Relaxed structures from a DFT study of Ru(dmpd)2 adsorbed on Ru(10-15)

They can include metastable forms and reference structures, such as a clean host or a free molecule. Learned potentials proposed many of the starting structures, and made any amorphous part.

A slab (C14H22Ru101), relaxed in rev-vdW-DF2 with the first 50 atoms held:
137
Lattice="14.2115 0 0 -6.4626 11.9131 0 0 0 25" pbc="T T F"
Ru 7.378 0.919 6
Ru 6.086 3.301 6
Ru 4.793 5.684 6
Ru 3.501 8.067 6
Ru 2.208 10.449 6
Ru 0.273 0.148 6.134
Ru -1.02 2.53 6.134
Ru -2.312 4.913 6.134
Ru -3.605 7.296 6.134
Ru -4.897 9.678 6.134
Ru 4.793 1.058 6.803
Ru 3.501 3.441 6.803
Ru 2.208 5.824 6.803
Ru 0.916 8.206 6.803
Ru -0.377 10.589 6.803
Ru 11.899 0.287 6.937
Ru 10.607 2.67 6.937
Ru 9.314 5.053 6.937
Ru 8.022 7.435 6.937
Ru 6.729 9.818 6.937
Ru 2.208 1.198 7.607
Ru 0.916 3.581 7.607
Ru -0.377 5.963 7.607
Ru -1.669 8.346 7.607
Ru -2.962 10.729 7.607
Ru 9.314 0.427 7.741
Ru 8.022 2.81 7.741
Ru 6.729 5.192 7.741
Ru 5.437 7.575 7.741
Ru 4.144 9.957 7.741
Ru -0.377 1.338 8.411
Ru -1.669 3.72 8.411
Ru -2.962 6.103 8.411
Ru -4.254 8.485 8.411
Ru -5.547 10.868 8.411
Ru 6.729 0.567 8.544
Ru 5.437 2.949 8.544
Ru 4.144 5.332 8.544
Ru 2.852 7.714 8.544
Ru 1.559 10.097 8.544
Ru 11.25 1.477 9.214
Ru 9.957 3.86 9.214
Ru 8.665 6.242 9.214
Ru 7.372 8.625 9.214
Ru 6.08 11.008 9.214
Ru 4.144 0.706 9.348
Ru 2.852 3.089 9.348
Ru 1.559 5.471 9.348
Ru 0.267 7.854 9.348
Ru -1.026 10.237 9.348
Ru 8.668 1.622 10.006
Ru 7.387 4.011 10.018
Ru 6.074 6.386 10.011
Ru 4.79 8.765 10.017
Ru 3.498 11.15 10.011
Ru 1.567 0.853 10.121
Ru 0.275 3.233 10.12
Ru -1.02 5.607 10.115
Ru -2.317 7.999 10.121
Ru -3.601 10.373 10.122
Ru 6.079 1.751 10.808
Ru 4.788 4.145 10.803
Ru 3.504 6.513 10.79
Ru 2.201 8.911 10.8
Ru 0.908 11.295 10.799
Ru 11.89 3.362 10.928
Ru 9.296 8.116 10.897
Ru 13.179 0.973 10.951
Ru 10.591 5.758 10.956
Ru 8.021 10.501 10.95
Ru 0.886 6.64 11.634
Ru -0.424 9.038 11.65
Ru 10.578 1.115 11.729
Ru 3.474 1.894 11.653
Ru 9.315 3.493 11.706
Ru 2.181 4.259 11.658
Ru 8.02 5.891 11.727
Ru 6.708 8.281 11.733
Ru 5.418 10.654 11.702
Ru -1.702 11.409 11.654
Ru 0.858 2.007 12.349
Ru -0.422 4.402 12.338
Ru -1.675 6.807 12.321
Ru -4.255 11.572 12.327
Ru -3.049 9.148 12.357
Ru 7.964 1.238 12.477
Ru 6.68 3.609 12.48
Ru 5.425 6.01 12.509
Ru 2.786 10.814 12.466
Ru 4.107 8.439 12.567
Ru 12.56 2.192 13.093
Ru 11.326 4.576 13.139
Ru 7.436 11.706 13.109
Ru 5.476 1.423 13.242
Ru 4.184 3.813 13.239
Ru 2.886 6.158 13.242
Ru 9.992 6.951 13.175
Ru 1.539 8.57 13.238
Ru 8.634 9.352 13.154
Ru 0.292 10.963 13.233
H 8.231 4.418 14.059
Ru 7.364 7.058 14.117
C 3.413 8.064 14.593
C 4.62 8.92 14.652
H 5.072 11.07 14.71
C 7.757 5.075 14.817
C 7.738 10.118 14.906
H 3.357 10.678 14.883
H 7.005 11.02 14.876
H 3.542 7.037 15.055
C 5.878 8.286 15.103
H 2.513 8.579 15.061
C 4.38 10.335 15.142
H 9.897 3.515 15.188
C 10.9 3.951 15.171
C 9.954 6.322 15.241
H 6.883 4.622 15.3
C 11.071 5.363 15.289
H -1.607 6.902 15.447
C 7.105 8.92 15.521
H -5.639 10.47 15.533
H 11.68 3.313 15.607
H -0.985 5.24 15.599
C 8.567 5.928 15.63
H 10.241 7.269 15.736
H 5.647 7.393 15.727
C -1.833 5.898 15.838
H 4.471 10.375 16.246
H -1.915 5.973 16.938
C 7.496 8.788 16.979
C 8.349 5.823 17.127
H 8.587 8.747 17.12
H 7.284 5.757 17.396
H 8.828 4.883 17.459
H 7.034 7.923 17.464
H 7.139 9.692 17.507
H 8.818 6.636 17.695

A slab (C14H22Ru101), relaxed in rev-vdW-DF2 with the first 50 atoms held:
137
Lattice="14.2115 0 0 -6.4626 11.9131 0 0 0 25" pbc="T T F"
Ru 7.378 0.919 6
Ru 6.086 3.301 6
Ru 4.793 5.684 6
Ru 3.501 8.067 6
Ru 2.208 10.449 6
Ru 0.273 0.148 6.134
Ru -1.02 2.53 6.134
Ru -2.312 4.913 6.134
Ru -3.605 7.296 6.134
Ru -4.897 9.678 6.134
Ru 4.793 1.058 6.803
Ru 3.501 3.441 6.803
Ru 2.208 5.824 6.803
Ru 0.916 8.206 6.803
Ru -0.377 10.589 6.803
Ru 11.899 0.287 6.937
Ru 10.607 2.67 6.937
Ru 9.314 5.053 6.937
Ru 8.022 7.435 6.937
Ru 6.729 9.818 6.937
Ru 2.208 1.198 7.607
Ru 0.916 3.581 7.607
Ru -0.377 5.963 7.607
Ru -1.669 8.346 7.607
Ru -2.962 10.729 7.607
Ru 9.314 0.427 7.741
Ru 8.022 2.81 7.741
Ru 6.729 5.192 7.741
Ru 5.437 7.575 7.741
Ru 4.144 9.957 7.741
Ru -0.377 1.338 8.411
Ru -1.669 3.72 8.411
Ru -2.962 6.103 8.411
Ru -4.254 8.485 8.411
Ru -5.547 10.868 8.411
Ru 6.729 0.567 8.544
Ru 5.437 2.949 8.544
Ru 4.144 5.332 8.544
Ru 2.852 7.714 8.544
Ru 1.559 10.097 8.544
Ru 11.25 1.477 9.214
Ru 9.957 3.86 9.214
Ru 8.665 6.242 9.214
Ru 7.372 8.625 9.214
Ru 6.08 11.008 9.214
Ru 4.144 0.706 9.348
Ru 2.852 3.089 9.348
Ru 1.559 5.471 9.348
Ru 0.267 7.854 9.348
Ru -1.026 10.237 9.348
Ru 8.668 1.62 10.011
Ru 7.386 4.005 10.012
Ru 6.088 6.381 10.017
Ru 4.78 8.761 10.002
Ru 3.495 11.159 10.016
Ru 1.57 0.846 10.125
Ru 0.279 3.235 10.113
Ru -1.02 5.611 10.106
Ru -2.312 7.993 10.116
Ru -3.606 10.381 10.126
Ru 6.089 1.754 10.797
Ru 4.79 4.13 10.796
Ru 3.499 6.517 10.796
Ru 2.22 8.902 10.806
Ru 0.904 11.288 10.803
Ru 13.169 0.996 10.938
Ru 11.878 3.364 10.937
Ru 10.585 5.738 10.947
Ru 8.005 10.516 10.916
Ru 9.284 8.139 10.953
Ru 2.177 4.271 11.64
Ru 0.863 6.647 11.595
Ru -0.416 9.048 11.625
Ru 10.589 1.13 11.719
Ru 3.467 1.889 11.655
Ru 7.991 5.883 11.747
Ru 6.704 8.241 11.747
Ru 5.379 10.683 11.721
Ru -1.698 11.405 11.659
Ru 9.293 3.491 11.753
Ru 0.913 2.068 12.313
Ru -0.417 4.409 12.325
Ru -1.706 6.773 12.326
Ru -2.96 9.142 12.318
Ru -4.292 11.566 12.319
Ru 7.97 1.239 12.478
Ru 6.691 3.611 12.474
Ru 5.406 5.953 12.475
Ru 2.85 10.738 12.542
Ru 4.124 8.326 12.59
Ru 12.629 2.236 13.126
Ru 11.302 4.583 13.092
Ru 10.024 6.958 13.086
Ru 8.667 9.32 13.126
Ru 7.36 11.741 13.129
Ru 5.477 1.422 13.23
Ru 4.201 3.785 13.234
Ru 0.278 10.973 13.237
Ru 2.834 6.149 13.277
Ru 1.467 8.546 13.254
Ru 6.1 9.65 13.948
H 2.902 10.356 14.328
C 4.046 10.49 14.589
C 4.444 7.967 14.739
H 5.437 7.48 14.902
C 13.09 0.918 14.975
C 2.046 7.292 15.015
H 1.809 8.421 15.148
C -4.577 9.452 15.053
H -4.004 10.376 15.11
H 4.13 11.456 15.1
C 0.001 0.021 15.225
H -0.911 1.988 15.224
C 3.435 6.941 15.184
H 2.204 0.231 15.342
H 12.094 0.591 15.287
H -3.967 8.576 15.321
H 1.295 1.734 15.441
C 4.5 9.347 15.352
H 1.283 6.707 15.543
C 8.27 9.398 15.504
C 7.364 10.533 15.6
C 1.276 0.671 15.73
H 8.345 7.244 15.743
H 4.818 5.449 15.928
C 3.858 5.913 16.208
C 7.905 8.123 16.24
H 3.108 5.115 16.316
H 6.826 7.954 16.318
H 6.669 10.476 16.447
H 1.314 0.611 16.834
C 4.529 9.453 16.859
H 3.991 6.385 17.201
H 3.53 9.174 17.244
H 4.724 10.481 17.2
H 8.315 8.17 17.265
H 5.256 8.776 17.331

A slab (C14H22Ru101), relaxed in rev-vdW-DF2 with the first 50 atoms held:
137
Lattice="14.2115 0 0 -6.4626 11.9131 0 0 0 25" pbc="T T F"
Ru 7.378 0.919 6
Ru 6.086 3.301 6
Ru 4.793 5.684 6
Ru 3.501 8.067 6
Ru 2.208 10.449 6
Ru 0.273 0.148 6.134
Ru -1.02 2.53 6.134
Ru -2.312 4.913 6.134
Ru -3.605 7.296 6.134
Ru -4.897 9.678 6.134
Ru 4.793 1.058 6.803
Ru 3.501 3.441 6.803
Ru 2.208 5.824 6.803
Ru 0.916 8.206 6.803
Ru -0.377 10.589 6.803
Ru 11.899 0.287 6.937
Ru 10.607 2.67 6.937
Ru 9.314 5.053 6.937
Ru 8.022 7.435 6.937
Ru 6.729 9.818 6.937
Ru 2.208 1.198 7.607
Ru 0.916 3.581 7.607
Ru -0.377 5.963 7.607
Ru -1.669 8.346 7.607
Ru -2.962 10.729 7.607
Ru 9.314 0.427 7.741
Ru 8.022 2.81 7.741
Ru 6.729 5.192 7.741
Ru 5.437 7.575 7.741
Ru 4.144 9.957 7.741
Ru -0.377 1.338 8.411
Ru -1.669 3.72 8.411
Ru -2.962 6.103 8.411
Ru -4.254 8.485 8.411
Ru -5.547 10.868 8.411
Ru 6.729 0.567 8.544
Ru 5.437 2.949 8.544
Ru 4.144 5.332 8.544
Ru 2.852 7.714 8.544
Ru 1.559 10.097 8.544
Ru 11.25 1.477 9.214
Ru 9.957 3.86 9.214
Ru 8.665 6.242 9.214
Ru 7.372 8.625 9.214
Ru 6.08 11.008 9.214
Ru 4.144 0.706 9.348
Ru 2.852 3.089 9.348
Ru 1.559 5.471 9.348
Ru 0.267 7.854 9.348
Ru -1.026 10.237 9.348
Ru 8.669 1.621 10.009
Ru 7.382 4.005 10.009
Ru 6.092 6.386 10.017
Ru 4.786 8.772 9.991
Ru 3.493 11.15 10.031
Ru 1.568 0.846 10.12
Ru 0.275 3.232 10.11
Ru -1.019 5.612 10.107
Ru -2.31 8 10.119
Ru -3.61 10.376 10.118
Ru 6.088 1.756 10.791
Ru 4.792 4.132 10.793
Ru 3.499 6.511 10.794
Ru 2.202 8.9 10.801
Ru 0.895 11.288 10.777
Ru 13.168 0.981 10.948
Ru 11.876 3.37 10.918
Ru 10.587 5.734 10.937
Ru 9.3 8.136 10.941
Ru 7.999 10.511 10.945
Ru 2.172 4.271 11.645
Ru 0.869 6.638 11.605
Ru -0.401 9.044 11.631
Ru 10.591 1.139 11.719
Ru 3.472 1.892 11.652
Ru 9.299 3.494 11.747
Ru 7.997 5.88 11.74
Ru 6.706 8.253 11.729
Ru -1.708 11.409 11.658
Ru 5.392 10.671 11.752
Ru 0.921 2.055 12.305
Ru -0.414 4.4 12.321
Ru -1.715 6.78 12.329
Ru -2.981 9.15 12.33
Ru -4.301 11.553 12.333
Ru 7.979 1.233 12.468
Ru 6.697 3.612 12.473
Ru 5.424 5.955 12.46
Ru 4.105 8.341 12.533
Ru 2.86 10.739 12.53
Ru 12.636 2.24 13.123
Ru 11.307 4.575 13.081
Ru 10.014 6.932 13.076
Ru 8.724 9.358 13.11
Ru 5.485 1.425 13.222
Ru 4.2 3.787 13.23
Ru 0.273 11.018 13.248
Ru 7.38 11.725 13.186
Ru 2.886 6.138 13.296
Ru 1.497 8.516 13.287
Ru 6.086 9.537 14.243
C 4.143 10.646 14.184
H 0.776 9.739 14.386
C 4.286 8.205 14.633
H 4.217 11.644 14.642
H 5.486 7.899 14.681
C 13.256 1.191 14.996
H -5.018 9.403 14.992
C 2.181 7.041 15.121
C 8.186 8.841 15.113
C 4.067 9.573 15.135
H -0.477 2.163 15.225
C 3.619 6.984 15.179
H 1.703 8.063 15.23
C 14.106 0.032 15.295
H 1.762 1.133 15.294
H 8.362 7.772 15.309
H 12.225 1.116 15.382
H 5.356 5.806 15.725
H 1.577 6.301 15.66
H -4.508 11.335 15.717
C 1.291 0.292 15.826
C 6.871 10.815 15.859
C 7.273 9.459 16.048
C 4.351 6.049 16.108
H 3.803 5.103 16.234
C 3.614 9.823 16.55
H 2.519 9.968 16.541
H 6.053 11.13 16.521
H 1.24 0.544 16.903
H 6.718 7.614 17.043
H 4.043 10.749 16.962
H 4.468 6.505 17.11
H 3.834 8.983 17.222
C 6.859 8.681 17.27
H 5.942 9.078 17.721
H 7.659 8.754 18.027
